Relaxed structures from a DFT study of one CH4 molecule in organosilicate glass (SiCOH) with one methyl group to three Si (modelled as Si30C10O55H30)

They can include metastable forms, forms that only their symmetry keeps from distorting, and reference structures, such as a clean host or a free molecule. Many lattices were held, and may come from another functional. Learned potentials proposed many of the starting structures, and made any amorphous part.

A cell of the film with one added CH4 (11 C, 34 H, 55 O and 30 Si atoms), relaxed in r2SCAN+rVV10:
130
Lattice="11.9381 -0.1924 -0.2767 -0.1928 12.2302 -0.2485 -0.2786 -0.251 11.684" pbc="T T T"
C 9.103 9.674 -0.053
Si 3.531 7.608 -0.027
O 2.983 9.13 0.077
O 5.781 3.037 0.18
O 3.336 4.09 0.245
O 1.26 11.08 0.157
O 0.749 4.507 0.281
O 2.376 6.555 0.365
Si 7.403 10.169 0.416
H 0.011 1.494 0.482
Si 4.219 2.754 0.5
H 9.743 9.702 0.831
Si 2.169 5.022 0.885
O 10.3 5.018 0.862
O 4.795 7.361 0.931
O 7.705 4.627 1.004
O 7.395 11.592 1.228
C 0.563 1.366 1.416
H 1.459 1.99 1.361
O 6.779 9.055 1.424
Si 0.831 11.855 1.51
H 9.439 2.123 1.85
H 11.629 7.638 1.765
Si 9.09 4.569 1.851
O 11.533 10.82 1.885
Si 5.757 7.981 2.049
O 4.117 2.422 2.107
H -0.051 1.753 2.235
H 1.347 8.362 2.393
C 9.42 2.923 2.598
O 2.031 11.829 2.636
O 6.457 1.392 2.724
C 2.167 4.948 2.724
O 6.585 6.778 2.707
Si 6.833 -0.168 2.817
C 0.334 8.282 2.806
O 5.255 11.235 2.791
O 8.944 5.671 3.048
H 10.386 2.932 3.116
H 2.015 3.922 3.075
H 3.122 5.303 3.131
H 1.371 5.574 3.138
Si 11.631 9.72 3.084
O 4.834 8.665 3.194
Si 5.218 2.274 3.272
H 8.65 2.668 3.332
O 10.12 9.583 3.641
O 5.834 3.708 3.712
H 0.382 7.604 3.667
Si 7.739 6.466 3.779
Si 4.818 10.116 3.888
O 7.579 11.816 3.873
Si 2.06 11.369 4.198
O 8.305 7.828 4.411
O 3.346 10.418 4.447
O 0.693 10.555 4.5
O 4.566 1.609 4.596
Si 9.357 8.941 4.9
O 7.081 5.612 4.989
O 5.917 10.163 5.09
Si 6.22 4.268 5.181
H 10.164 5.192 5.341
Si 7.275 11.048 5.267
O 2.388 0.42 5.441
O 8.525 10.111 5.639
H 11.153 -0.172 5.779
Si 3.693 1.252 5.912
O 10.445 8.31 5.894
O 7.151 3.153 5.952
O 4.839 4.572 5.986
C 10.105 5.491 6.393
O 0.674 7.056 6.626
O 7.229 -0.13 6.714
O 3.257 2.595 6.704
H 9.048 5.597 6.66
Si 11.015 7.048 6.724
C 11.022 0.025 6.844
O 4.593 0.326 6.89
H 10.091 0.571 7.007
H 10.518 4.675 6.997
O 2.365 5.038 7.018
Si 3.695 4.113 7.052
H 10.794 11.301 7.127
H -0.072 0.812 7.479
H 7.381 8.985 7.46
Si 7.357 3.017 7.563
Si 1.84 6.469 7.586
O 3.134 7.455 7.634
Si 6.008 0.342 7.676
O 6.333 1.87 8.108
O 8.837 2.688 8.134
O 6.958 4.479 8.124
O 10.91 7.456 8.303
H 8.449 10.015 8.419
O 4.357 4.264 8.536
O 5.565 6.634 8.454
C 7.592 9.339 8.472
H 2.147 9.637 8.494
Si 4.311 7.628 8.736
O 5.747 11.594 8.704
O 4.799 9.152 8.754
Si 5.71 5.094 8.936
H 1.14 11.003 8.973
O 1.177 6.368 9.08
H 7.888 8.461 9.055
Si 6.071 10.07 9.2
C 1.981 10.372 9.287
H 2.868 11.006 9.344
H 8.721 0.098 9.635
H 10.461 0.418 9.685
Si 9.12 2.489 9.752
Si -0.065 7.174 9.797
C 9.494 0.724 10.096
H 3.629 1.353 10.085
O 3.722 7.119 10.141
O 10.321 3.471 10.223
O 7.761 2.916 10.538
O 6.041 4.957 10.508
O 11.056 5.995 10.492
O 0.389 8.473 10.638
O 6.134 10.091 10.821
Si 1.52 9.627 10.904
H 9.273 10.085 10.884
C 3.409 1.102 11.129
H 9.485 0.523 11.172
H 2.346 0.866 11.201
Si 10.948 4.568 11.238
H 8.839 8.402 11.232
H 3.983 0.203 11.383
Si 6.687 3.759 11.403

A cell of the film (10 C, 30 H, 55 O and 30 Si atoms), relaxed in r2SCAN+rVV10:
125
Lattice="11.9381 -0.1924 -0.2767 -0.1928 12.2302 -0.2485 -0.2786 -0.251 11.684" pbc="T T T"
Si 3.574 7.648 -0.198
C 9.139 9.711 -0.223
O 3.028 9.169 -0.085
O 5.819 3.082 0.009
O 1.302 11.117 -0.007
O 3.37 4.127 0.07
O 0.784 4.552 0.128
O 2.417 6.594 0.187
Si 7.439 10.208 0.244
H 0.131 1.55 0.271
Si 4.258 2.796 0.331
Si 2.211 5.065 0.716
O 10.332 5.073 0.692
H 9.777 9.732 0.663
O 7.736 4.683 0.836
O 4.836 7.395 0.761
O 7.427 11.634 1.05
C 0.609 1.408 1.243
H 1.501 2.038 1.271
O 6.813 9.097 1.255
Si 0.872 11.895 1.342
H 11.721 7.685 1.592
H 9.462 2.183 1.674
Si 9.122 4.628 1.682
O 11.573 10.861 1.718
O 4.156 2.473 1.94
Si 5.79 8.025 1.881
H -0.071 1.774 2.018
H 1.426 8.429 2.246
C 9.45 2.98 2.426
O 6.494 1.435 2.549
O 2.07 11.872 2.471
Si 6.868 -0.125 2.64
C 2.225 5 2.556
O 6.616 6.828 2.552
C 0.409 8.334 2.644
O 5.289 11.28 2.619
H 10.418 2.983 2.939
H 2.069 3.977 2.913
O 8.98 5.732 2.877
Si 11.678 9.762 2.918
H 3.186 5.35 2.951
H 1.437 5.634 2.972
O 4.858 8.713 3.017
Si 5.258 2.319 3.103
H 8.681 2.724 3.161
O 5.88 3.749 3.545
H 0.454 7.654 3.503
O 10.164 9.602 3.462
Si 7.775 6.517 3.619
Si 4.855 10.161 3.717
O 7.617 11.859 3.693
Si 2.098 11.416 4.034
O 8.334 7.878 4.261
O 3.387 10.467 4.284
O 0.728 10.608 4.34
O 4.607 1.653 4.428
Si 9.4 8.986 4.733
O 7.126 5.652 4.825
O 5.964 10.199 4.911
Si 6.265 4.309 5.014
Si 7.318 11.093 5.088
H 10.198 5.239 5.174
O 2.427 0.468 5.276
O 8.582 10.173 5.463
Si 3.734 1.297 5.744
O 10.486 8.357 5.729
O 7.196 3.194 5.784
O 4.883 4.613 5.816
C 10.144 5.537 6.226
O 7.266 -0.086 6.534
O 3.297 2.64 6.535
H 9.089 5.645 6.499
O 0.715 7.101 6.454
Si 11.057 7.093 6.556
O 4.634 0.372 6.725
H 10.559 4.721 6.828
O 2.407 5.083 6.843
Si 3.736 4.158 6.881
H 7.423 9.024 7.28
Si 7.402 3.059 7.395
Si 1.882 6.513 7.413
Si 6.052 0.384 7.504
O 3.174 7.5 7.46
O 6.381 1.911 7.941
O 8.882 2.735 7.969
O 6.999 4.52 7.955
O 10.954 7.498 8.135
O 5.606 6.678 8.28
C 7.633 9.369 8.295
H 2.202 9.673 8.334
H 8.496 10.037 8.252
O 4.397 4.309 8.365
O 5.798 11.634 8.531
Si 4.352 7.673 8.562
O 4.84 9.197 8.573
Si 5.75 5.138 8.764
H 1.188 11.035 8.805
O 1.22 6.409 8.907
H 7.917 8.484 8.874
Si 6.115 10.108 9.023
C 2.031 10.408 9.124
H 2.915 11.046 9.183
H 10.456 0.44 9.444
H 8.709 0.154 9.513
Si 9.16 2.534 9.587
Si -0.02 7.213 9.627
C 9.524 0.765 9.917
H 3.669 1.373 9.925
O 3.765 7.168 9.969
O 10.365 3.509 10.063
O 6.079 5.003 10.336
O 11.1 6.034 10.32
O 7.804 2.966 10.375
O 0.436 8.511 10.47
O 6.174 10.125 10.645
Si 1.565 9.665 10.74
H 9.312 10.125 10.719
H 9.587 0.563 10.992
H 2.385 0.904 11.048
C 3.449 1.135 10.973
Si 10.986 4.612 11.074
H 8.873 8.442 11.057
H 4.02 0.236 11.236
Si 6.724 3.808 11.235

A cell of the film (10 C, 30 H, 55 O and 30 Si atoms), relaxed in r2SCAN+rVV10:
125
Lattice="12.0068 0.1741 -0.2064 0.1736 11.9403 -0.0098 -0.2065 -0.0116 12.2432" pbc="T T T"
H 2.791 0.501 0.044
O 8.925 1.968 -0.013
C 11.222 0.294 0.106
H 2.77 9.422 0.066
O 6.755 3.466 0.233
O 8.8 8.673 0.168
O 8.714 11.3 0.239
H 11.87 1.143 0.34
Si 8.349 3.416 0.425
O 6.5 9.972 0.363
Si 3.103 4.957 0.495
Si 9.502 0.602 0.65
H 11.807 11.34 0.576
Si 8.05 9.949 0.821
Si 5.045 9.528 0.921
O 3.522 6.269 1.329
O 2.467 3.886 1.532
O 5.297 8.128 1.711
O 8.704 3.716 1.96
O 4.573 10.616 2.046
O 9.412 0.75 2.273
H 1.643 0.934 2.291
O 4.378 2.267 2.305
Si 4.519 6.911 2.413
O 8.22 9.855 2.431
O 6.813 1.236 2.742
Si 2.947 2.945 2.758
O 5.624 5.832 2.9
H 11.599 8.995 2.97
C 1.675 1.666 3.105
H 0.676 2.097 3.212
Si 8.3 1.026 3.407
Si 5.381 1.613 3.396
H 11.296 4.142 3.366
H 0.529 10.282 3.547
Si 8.875 3.851 3.564
H 10.476 5.678 3.639
Si 4.792 10.717 3.647
O 3.664 7.434 3.68
C 11.778 9.765 3.728
C 10.493 4.623 3.936
H 10.852 10.33 3.866
O 4.636 0.331 4.043
H 1.914 1.131 4.03
Si 7.814 10.182 3.962
O 3.281 3.825 4.112
O 6.204 10.061 4.103
O 8.721 2.352 4.213
O 7.651 4.704 4.162
Si 6.393 5.668 4.319
O 3.588 9.976 4.422
O 8.359 11.664 4.356
O 5.561 2.638 4.635
O 6.945 7.088 4.814
H 11.084 2.108 4.891
Si 3.369 8.437 4.91
H 10.748 4.581 4.997
O 8.482 9.159 5.015
H 11.807 0.5 5.05
Si 4.485 3.715 5.211
O 5.306 5.097 5.39
O 1.85 8.264 5.385
Si 0.343 8.849 5.514
C 11.224 1.267 5.569
O 11.435 7.748 5.738
H 10.24 0.845 5.795
Si 7.823 7.936 5.858
O 4.365 8.125 6.126
O 9.015 7.082 6.528
O 3.916 3.271 6.65
O 0.312 9.988 6.687
O 1.549 2.199 6.944
Si 10.585 7.051 6.913
O 6.835 8.458 7.015
O 3.683 0.646 7.078
O 11.022 5.498 7.117
Si 0.081 1.589 7.302
Si 3.087 2.126 7.422
Si 5.261 8.645 7.374
O 5.055 10.253 7.584
O 11.293 2.939 7.907
O 2.508 10.523 8.057
Si 0.894 10.624 8.055
Si 3.935 11.297 8.059
O 0.274 0.241 8.234
O 10.829 7.877 8.285
Si 11.169 4.475 8.378
H 4.821 6.598 8.583
H 8.249 9.306 8.693
C 4.761 7.661 8.838
O 3.196 2.339 9.025
H 5.282 4.34 9.023
H 3.719 7.881 9.092
O 9.859 4.665 9.328
O 0.345 9.754 9.305
H 6.896 3.731 9.407
O 0.471 4.749 9.451
Si 11.647 8.541 9.521
O 4.26 11.861 9.55
H 5.381 7.835 9.721
C 8.025 9.504 9.742
C 6.051 4.308 9.802
H 6.947 9.4 9.884
H 6.403 5.328 9.988
H 8.276 10.548 9.957
O 0.749 7.29 10.234
Si 3.642 1.34 10.257
O 8.841 6.835 10.518
Si 9.648 5.451 10.741
Si 0.551 5.751 10.734
O 10.591 8.829 10.704
H 1.434 0.517 10.934
Si 9.009 8.426 10.851
O 4.91 1.998 11.012
H 3.64 10.154 11.11
Si 5.403 3.519 11.331
O 11.139 5.789 11.318
H 11.22 12.062 11.256
C 2.248 1.065 11.417
H 3.642 8.398 11.352
O 1.766 5.353 11.678
H 1.847 2.019 11.778
O 8.84 4.53 11.757
O 4.149 4.353 11.939
C 3.562 9.363 11.861

A cell of the film with one added CH4 (11 C, 34 H, 55 O and 30 Si atoms), relaxed in r2SCAN+rVV10:
130
Lattice="12.0068 0.1741 -0.2064 0.1736 11.9403 -0.0098 -0.2065 -0.0116 12.2432" pbc="T T T"
O 8.954 1.989 -0.025
C 11.217 0.271 0.1
H 2.843 0.509 0.057
H 2.771 9.43 0.075
O 6.769 3.462 0.217
O 8.835 8.699 0.153
O 8.687 11.327 0.228
H 11.88 1.107 0.341
O 6.507 9.942 0.338
Si 8.362 3.428 0.42
Si 3.115 4.945 0.488
Si 9.5 0.611 0.64
H 11.783 11.307 0.568
Si 8.055 9.958 0.803
Si 5.052 9.525 0.914
O 3.544 6.259 1.314
O 2.472 3.885 1.532
O 5.292 8.135 1.727
O 8.702 3.72 1.961
O 4.606 10.634 2.03
O 9.409 0.759 2.263
H 1.642 0.939 2.302
O 4.378 2.267 2.318
Si 4.523 6.903 2.412
O 8.221 9.863 2.414
O 6.812 1.243 2.755
Si 2.947 2.95 2.763
O 5.636 5.832 2.899
H 11.62 8.984 2.958
C 1.674 1.673 3.115
H 0.675 2.105 3.219
Si 8.304 1.029 3.405
Si 5.379 1.613 3.409
H 11.297 4.152 3.359
H 0.541 10.275 3.541
Si 8.879 3.852 3.564
H 10.474 5.684 3.644
Si 4.806 10.715 3.635
O 3.656 7.407 3.68
C 11.791 9.754 3.717
H 10.861 10.315 3.85
C 10.496 4.627 3.934
Si 7.825 10.182 3.948
O 4.64 0.324 4.049
H 1.912 1.141 4.042
O 3.28 3.838 4.112
O 6.217 10.06 4.1
O 8.73 2.353 4.213
O 7.652 4.697 4.169
Si 6.4 5.669 4.321
O 8.372 11.661 4.348
O 3.597 9.96 4.387
O 5.55 2.637 4.652
O 6.957 7.086 4.815
H 11.08 2.106 4.892
Si 3.377 8.429 4.899
H 10.755 4.579 4.994
O 8.499 9.155 4.995
H 11.792 0.492 5.054
Si 4.479 3.727 5.216
O 5.31 5.103 5.39
O 1.862 8.267 5.389
Si 0.351 8.844 5.507
C 11.216 1.265 5.572
O 11.447 7.739 5.73
H 10.23 0.853 5.803
Si 7.838 7.942 5.851
O 4.384 8.13 6.111
O 9.027 7.09 6.529
O 3.902 3.297 6.656
O 0.309 9.986 6.678
O 1.542 2.208 6.944
Si 10.598 7.049 6.909
O 6.852 8.479 7.002
O 3.687 0.668 7.063
O 11.025 5.493 7.118
H 6.657 1.806 7.202
H 7.311 0.156 7.323
Si 0.079 1.588 7.302
Si 3.081 2.141 7.421
Si 5.276 8.666 7.356
O 5.068 10.275 7.547
C 7.224 1.118 7.833
O 11.284 2.932 7.912
H 8.219 1.532 8.015
O 2.521 10.531 8.016
Si 0.907 10.624 8.038
Si 3.945 11.312 8.031
O 0.28 0.237 8.228
O 10.851 7.878 8.278
Si 11.17 4.47 8.379
H 4.846 6.634 8.597
H 8.296 9.323 8.673
H 6.711 0.975 8.787
C 4.779 7.7 8.833
O 3.19 2.341 9.026
H 5.293 4.361 9.015
H 3.735 7.918 9.085
O 9.863 4.667 9.333
O 0.382 9.747 9.293
H 6.914 3.773 9.398
O 0.478 4.737 9.447
Si 11.679 8.537 9.51
O 4.259 11.859 9.531
H 5.398 7.894 9.713
C 8.074 9.529 9.721
C 6.06 4.333 9.797
H 6.993 9.443 9.861
H 8.34 10.571 9.929
H 6.394 5.356 9.997
Si 3.656 1.339 10.246
O 0.777 7.28 10.219
O 8.862 6.853 10.509
Si 9.66 5.464 10.74
Si 0.567 5.744 10.725
O 10.629 8.831 10.697
Si 9.042 8.444 10.837
H 1.464 0.51 10.965
O 4.944 1.993 10.976
H 3.64 10.143 11.106
H 11.216 12.043 11.25
Si 5.419 3.517 11.313
O 11.154 5.797 11.311
C 2.284 1.065 11.432
H 3.628 8.389 11.362
O 1.779 5.343 11.67
H 1.885 2.019 11.793
O 8.848 4.557 11.767
O 4.153 4.324 11.932
C 3.559 9.358 11.863

A cell of the film with one added CH4 (11 C, 34 H, 55 O and 30 Si atoms), relaxed in r2SCAN+rVV10:
130
Lattice="12.0068 0.1741 -0.2064 0.1736 11.9403 -0.0098 -0.2065 -0.0116 12.2432" pbc="T T T"
O 8.933 1.926 -0.003
H 2.795 9.391 0.039
C 11.261 0.297 0.141
H 2.834 0.52 0.053
O 6.79 3.463 0.241
O 8.784 8.629 0.194
H 11.885 1.172 0.347
O 8.775 11.251 0.254
Si 8.384 3.385 0.429
O 6.519 9.999 0.37
Si 3.134 4.969 0.459
H 11.872 11.371 0.639
Si 9.532 0.574 0.671
Si 8.065 9.927 0.84
Si 5.059 9.551 0.911
O 3.548 6.297 1.27
O 2.494 3.913 1.51
H 0.833 7.364 1.484
O 5.306 8.157 1.715
H 0.371 5.67 1.785
H 11.212 7.146 1.887
O 8.758 3.691 1.96
O 4.571 10.642 2.026
C 0.262 6.697 2.134
H 1.64 0.957 2.245
O 9.418 0.729 2.293
O 4.384 2.272 2.284
Si 4.512 6.932 2.387
O 8.218 9.834 2.452
O 6.813 1.225 2.726
Si 2.955 2.958 2.732
O 5.603 5.846 2.886
H 11.43 9.18 3.013
C 1.67 1.687 3.061
H 0.673 2.125 3.16
H 0.639 6.774 3.157
Si 8.292 1.013 3.41
Si 5.382 1.615 3.376
H 11.298 4.157 3.447
Si 8.873 3.835 3.569
O 3.624 7.446 3.637
H 0.456 10.397 3.599
Si 4.777 10.729 3.629
H 10.458 5.672 3.765
C 11.692 9.9 3.792
O 4.628 0.342 4.033
H 1.897 1.149 3.988
C 10.473 4.604 4.01
Si 7.792 10.176 3.974
H 10.809 10.507 4.013
O 3.282 3.819 4.1
O 7.627 4.69 4.115
O 6.181 10.061 4.095
O 8.705 2.339 4.22
Si 6.383 5.666 4.296
O 3.562 9.991 4.387
O 8.335 11.658 4.365
O 5.57 2.641 4.612
O 6.951 7.076 4.794
H 11.109 2.098 4.876
Si 3.324 8.452 4.864
H 11.852 0.5 5.046
O 8.446 9.166 5.049
H 10.693 4.514 5.075
Si 4.49 3.708 5.195
O 1.796 8.294 5.316
O 5.303 5.095 5.375
Si 0.302 8.899 5.516
C 11.254 1.26 5.557
O 11.395 7.792 5.73
H 10.274 0.826 5.777
Si 7.795 7.924 5.867
O 4.308 8.127 6.089
O 8.995 7.088 6.547
O 3.936 3.248 6.634
O 0.322 9.994 6.728
Si 10.57 7.078 6.912
O 1.571 2.19 6.953
O 6.778 8.405 7.014
O 3.692 0.621 7.085
O 11.026 5.529 7.103
Si 0.094 1.594 7.297
Si 3.111 2.11 7.422
Si 5.202 8.604 7.356
O 5.023 10.21 7.596
O 11.302 2.962 7.869
O 2.496 10.538 8.12
Si 0.883 10.641 8.095
Si 3.937 11.283 8.08
O 0.263 0.259 8.252
O 10.821 7.898 8.287
Si 11.181 4.493 8.35
H 4.712 6.536 8.509
H 8.214 9.243 8.716
C 4.679 7.592 8.794
O 3.24 2.334 9.022
H 5.334 4.317 9.018
H 3.644 7.83 9.064
O 9.874 4.662 9.308
O 0.314 9.779 9.343
H 6.95 3.723 9.414
O 0.49 4.767 9.412
Si 11.63 8.551 9.535
O 4.302 11.858 9.557
H 5.311 7.726 9.675
C 6.1 4.297 9.8
C 7.98 9.435 9.764
H 6.906 9.285 9.903
H 6.443 5.321 9.977
H 8.187 10.489 9.977
O 0.746 7.304 10.231
Si 3.684 1.34 10.259
O 8.847 6.796 10.542
Si 9.674 5.421 10.736
Si 0.574 5.753 10.707
O 10.571 8.812 10.722
H 1.476 0.517 10.943
Si 8.994 8.388 10.875
O 4.956 1.991 11.015
H 3.65 10.174 11.103
Si 5.446 3.515 11.33
O 11.168 5.764 11.296
H 3.703 8.415 11.317
H 11.263 12.031 11.297
C 2.29 1.073 11.42
O 1.806 5.346 11.624
O 8.894 4.477 11.75
H 1.886 2.029 11.771
C 3.591 9.369 11.839
O 4.186 4.349 11.925

A cell of the film with one added CH4 (11 C, 34 H, 55 O and 30 Si atoms), relaxed in r2SCAN+rVV10:
130
Lattice="12.0068 0.1741 -0.2064 0.1736 11.9403 -0.0098 -0.2065 -0.0116 12.2432" pbc="T T T"
H 2.864 0.591 0.036
O 8.829 1.88 0.063
C 11.33 0.53 0.188
O 6.775 3.541 0.22
O 8.779 8.583 0.265
O 8.992 11.18 0.337
H 11.849 1.479 0.353
Si 8.355 3.378 0.449
Si 3.142 5.005 0.42
H 1.624 8.162 0.401
O 6.632 10.142 0.526
Si 9.587 0.61 0.738
H 12.054 11.678 0.696
Si 5.149 9.586 0.872
Si 8.178 9.925 0.942
H 0.156 8.963 1.003
O 3.581 6.31 1.251
C 1.129 8.558 1.287
O 2.498 3.939 1.458
O 5.384 8.145 1.596
H 1.748 9.346 1.726
O 8.712 3.706 1.978
H 0.999 7.756 2.016
O 4.483 10.574 1.993
H 1.69 0.954 2.212
O 4.41 2.316 2.218
Si 4.569 6.969 2.33
O 9.459 0.762 2.36
O 8.343 9.814 2.552
O 6.845 1.26 2.691
Si 2.973 2.984 2.676
O 5.636 5.873 2.861
C 1.704 1.698 3.015
H 0.7 2.123 3.099
H 11.179 9.192 3.107
Si 5.4 1.645 3.31
Si 8.296 1.055 3.437
H 11.295 4.145 3.379
Si 8.872 3.872 3.581
O 3.7 7.542 3.565
H 0.271 10.387 3.556
Si 4.754 10.745 3.581
H 10.485 5.687 3.654
C 11.55 9.908 3.844
O 4.628 0.368 3.935
C 10.497 4.631 3.95
H 1.932 1.181 3.952
O 3.296 3.842 4.047
O 6.174 10.087 4.012
Si 7.789 10.21 4.02
O 7.658 4.758 4.149
H 10.712 10.532 4.166
O 8.689 2.386 4.251
Si 6.386 5.706 4.288
O 3.559 10.048 4.409
O 8.294 11.71 4.399
O 5.583 2.662 4.555
H 11.127 2.127 4.849
O 6.918 7.134 4.782
Si 3.313 8.489 4.813
H 11.855 0.525 5.027
H 10.755 4.588 5.01
Si 4.497 3.718 5.148
O 1.764 8.298 5.184
O 8.364 9.243 5.175
O 5.298 5.11 5.347
C 11.257 1.289 5.532
Si 0.288 8.897 5.501
H 10.271 0.864 5.743
O 11.399 7.79 5.753
Si 7.742 7.935 5.909
O 4.246 8.132 6.069
O 8.966 7.087 6.525
O 3.943 3.22 6.574
O 0.387 9.979 6.72
O 1.574 2.189 6.937
Si 10.536 7.086 6.912
O 3.673 0.59 7.065
O 11 5.54 7.11
O 6.703 8.313 7.077
Si 0.092 1.609 7.28
Si 3.12 2.096 7.384
Si 5.121 8.555 7.369
O 4.983 10.164 7.626
O 11.311 2.977 7.863
Si 0.87 10.65 8.105
Si 3.93 11.277 8.097
O 0.24 0.268 8.225
O 2.479 10.56 8.213
O 10.742 7.919 8.285
Si 11.177 4.505 8.353
H 4.491 6.478 8.419
C 4.526 7.517 8.762
H 8.102 9.243 8.81
O 3.271 2.347 8.978
H 5.377 4.337 8.962
H 3.509 7.807 9.049
O 9.878 4.666 9.322
O 0.235 9.805 9.334
H 6.989 3.761 9.397
O 0.484 4.787 9.415
Si 11.557 8.575 9.527
O 4.357 11.891 9.538
H 5.16 7.557 9.651
C 6.128 4.335 9.759
H 6.461 5.364 9.926
C 7.842 9.356 9.863
H 6.791 9.078 9.977
H 7.931 10.415 10.129
Si 3.72 1.37 10.226
O 0.687 7.334 10.202
O 8.82 6.756 10.606
Si 0.557 5.787 10.699
O 10.497 8.822 10.716
H 4.45 9.697 10.727
Si 9.682 5.398 10.764
H 1.515 0.54 10.918
Si 8.942 8.351 10.931
O 4.986 2.035 10.979
Si 5.453 3.566 11.287
O 11.171 5.775 11.317
H 11.155 0.298 11.359
C 2.32 1.116 11.385
H 3.465 8.451 11.523
O 1.809 5.43 11.609
C 3.877 9.46 11.626
H 1.903 2.076 11.708
H 3.036 10.158 11.672
O 4.172 4.388 11.85
O 8.95 4.405 11.765

A cell of the film with one added CH4 (11 C, 34 H, 55 O and 30 Si atoms), relaxed in r2SCAN+rVV10:
130
Lattice="12.0068 0.1741 -0.2064 0.1736 11.9403 -0.0098 -0.2065 -0.0116 12.2432" pbc="T T T"
C 11.178 0.328 0.016
H 2.705 0.525 0.028
O 8.877 1.999 -0.029
O 8.758 8.688 0.13
H 2.74 9.33 0.106
O 8.675 11.323 0.205
H 11.832 1.168 0.267
O 6.701 3.483 0.269
O 6.465 9.987 0.34
Si 8.301 3.441 0.428
Si 3.068 4.957 0.533
H 11.77 11.358 0.45
Si 9.471 0.624 0.604
Si 8.019 9.967 0.785
Si 5.025 9.519 0.917
O 3.509 6.252 1.383
O 2.448 3.867 1.559
O 5.304 8.111 1.688
O 8.692 3.738 1.955
O 4.564 10.596 2.056
O 9.428 0.754 2.232
H 1.628 0.917 2.296
O 4.38 2.252 2.283
Si 4.539 6.906 2.428
O 8.208 9.866 2.392
O 6.834 1.225 2.696
Si 2.951 2.917 2.766
O 5.65 5.828 2.907
H 11.592 8.974 2.991
C 1.689 1.632 3.125
H 0.696 2.065 3.271
Si 8.318 1.02 3.371
Si 5.408 1.61 3.357
H 11.315 4.116 3.357
Si 8.888 3.851 3.558
H 10.51 5.66 3.629
H 0.525 10.262 3.558
O 3.72 7.453 3.709
C 11.779 9.744 3.747
Si 4.809 10.719 3.65
C 10.517 4.605 3.925
Si 7.829 10.179 3.93
H 10.854 10.308 3.897
O 4.672 0.337 4.032
H 1.953 1.077 4.031
O 3.301 3.793 4.119
O 6.222 10.057 4.097
O 8.732 2.344 4.185
O 7.684 4.714 4.184
Si 6.413 5.662 4.33
O 8.381 11.659 4.322
O 3.61 9.998 4.449
O 5.614 2.648 4.581
O 6.944 7.086 4.832
H 11.071 2.112 4.926
Si 3.404 8.457 4.932
H 10.769 4.561 4.987
O 8.514 9.145 4.963
H 11.791 0.5 5.068
Si 4.522 3.685 5.197
O 5.324 5.077 5.393
O 1.881 8.275 5.384
Si 0.366 8.832 5.527
C 11.22 1.268 5.598
H 10.238 0.85 5.838
O 11.482 7.714 5.758
Si 7.853 7.946 5.839
O 4.401 8.16 6.153
O 9.041 7.087 6.509
O 3.984 3.187 6.627
O 0.327 9.971 6.701
H 1.715 5.189 6.76
H 3.296 6.015 6.805
O 1.562 2.21 6.942
Si 10.604 7.036 6.923
O 6.887 8.511 6.992
O 3.655 0.601 7.097
O 11.014 5.478 7.152
Si 0.102 1.586 7.32
Si 3.101 2.1 7.417
C 2.412 5.751 7.384
Si 5.319 8.664 7.393
O 5.088 10.26 7.642
H 1.928 6.665 7.734
O 11.31 2.924 7.944
O 2.524 10.465 8.088
Si 0.913 10.604 8.069
Si 3.933 11.272 8.097
O 0.323 0.231 8.238
H 2.702 5.145 8.244
O 10.833 7.873 8.29
Si 11.151 4.457 8.417
H 5.014 6.595 8.616
H 8.254 9.35 8.658
C 4.889 7.653 8.86
O 3.212 2.341 9.016
H 5.248 4.332 9.044
H 3.837 7.806 9.123
O 9.824 4.647 9.346
O 0.341 9.75 9.32
H 6.852 3.698 9.431
O 0.426 4.727 9.529
Si 11.638 8.539 9.533
O 4.233 11.859 9.584
H 5.507 7.877 9.734
C 8.045 9.56 9.707
C 6.017 4.292 9.822
H 6.964 9.522 9.854
H 8.358 10.587 9.92
H 6.387 5.305 10.005
Si 3.613 1.348 10.268
O 0.724 7.283 10.269
O 8.804 6.856 10.472
Si 9.594 5.467 10.738
O 10.572 8.834 10.704
Si 0.5 5.755 10.789
Si 8.984 8.445 10.818
H 1.378 0.561 10.894
O 4.869 1.998 11.051
H 10.986 0.19 11.171
H 3.54 10.176 11.165
O 11.071 5.813 11.346
H 3.642 8.415 11.32
C 2.19 1.096 11.395
Si 5.357 3.523 11.357
H 1.796 2.055 11.75
O 8.756 4.57 11.752
O 1.701 5.37 11.755
O 4.095 4.366 11.937
C 3.522 9.347 11.878
